Relaxed structures from a DFT study of the aqueous cleavage of the Si-O bond of Si(OSiH3)(OH)2-OSiH3 (a cluster model of SiO2) by NH2OH (by its O); 3 further explicit waters

They can include metastable forms and fragments. Learned potentials proposed many of the starting structures.

The reactants' complex (17 H, 1 N, 8 O and 3 Si atoms, singlet), relaxed in B3LYP-D4 in a continuum of water:
29
pbc="F F F"
O 1.064 1.279 1.159
Si 1.268 0.418 -0.206
O 0.358 0.905 -1.449
O 2.824 0.567 -0.647
Si 4.409 0.343 -0.265
O 0.964 -1.169 0.132
Si 1.213 -2.665 -0.536
O -2.158 0.457 -1.584
N -2.532 -0.803 -1.122
O -1.625 -1.083 1.533
O -2.997 2.366 0.042
O -1.446 1.613 2.083
H 0.151 1.438 1.516
H -0.645 0.69 -1.482
H 5.179 0.266 -1.528
H 4.894 1.483 0.548
H 4.572 -0.916 0.502
H 2.553 -2.716 -1.168
H 0.169 -2.932 -1.555
H 1.119 -3.663 0.552
H -2.705 1.648 -0.601
H -2.257 -0.946 -0.115
H -3.551 -0.932 -1.2
H -0.691 -1.238 1.3
H -2.088 -1.548 -1.68
H -1.628 2.098 2.901
H -2.74 3.202 -0.375
H -1.633 -0.155 1.865
H -2.043 1.994 1.379

The products' complex (17 H, 1 N, 8 O and 3 Si atoms, singlet), relaxed in B3LYP-D4 in a continuum of water:
29
pbc="F F F"
O 1.856 0.614 0.584
Si 0.735 0.56 -0.581
O 1.085 1.513 -1.837
O 0.535 -0.963 -1.1
Si 0.083 -1.967 -2.328
O -0.456 -1.924 1.994
Si -1.207 -3.239 1.327
O -0.723 1.15 0.003
N -1.249 0.541 1.191
O -1.289 3.876 -0.163
O 2.235 -1.546 2.082
O 1.069 4.157 -1.521
H 2.055 -0.197 1.135
H 1.121 2.508 -1.745
H 0.901 -1.679 -3.531
H 0.315 -3.358 -1.882
H -1.351 -1.768 -2.644
H -2.184 -3.82 2.282
H -1.92 -2.847 0.086
H -0.174 -4.256 1.018
H -0.739 -1.002 1.685
H -1.11 1.232 1.937
H -2.26 0.501 1.026
H -1.152 2.906 -0.069
H -1.274 4.221 0.743
H 2.68 -2.258 1.597
H 1.28 -1.804 2.105
H 0.205 4.212 -1.041
H 0.932 4.636 -2.353

An intermediate (17 H, 1 N, 8 O and 3 Si atoms, singlet), relaxed in B3LYP-D4 in a continuum of water:
29
pbc="F F F"
O -2.448 -0.155 -1.622
Si -1.083 0.008 -0.668
O 0.286 -0.915 -0.96
O -1.037 0.914 0.749
Si -0.469 2.433 1.039
O -0.487 1.307 -1.629
Si -1 2.194 -2.893
O -1.856 -1.374 0.361
N -1.381 -1.538 1.659
O 2.708 0.235 -0.482
O 0.9 -2.908 0.912
O 3.225 -1.626 1.46
H -3.088 -0.811 -1.312
H 0.385 -1.748 -0.453
H -0.647 2.674 2.492
H 0.974 2.557 0.716
H -1.23 3.463 0.292
H 0.007 3.258 -3.148
H -2.307 2.854 -2.632
H -1.135 1.382 -4.133
H 1.012 -3.868 0.858
H -2.101 -2.003 2.227
H -1.176 -0.606 2.062
H 2.543 1.128 -0.141
H 1.81 -0.115 -0.715
H 1.781 -2.529 1.169
H -0.509 -2.122 1.648
H 3.222 -1.205 2.332
H 3.101 -0.885 0.813
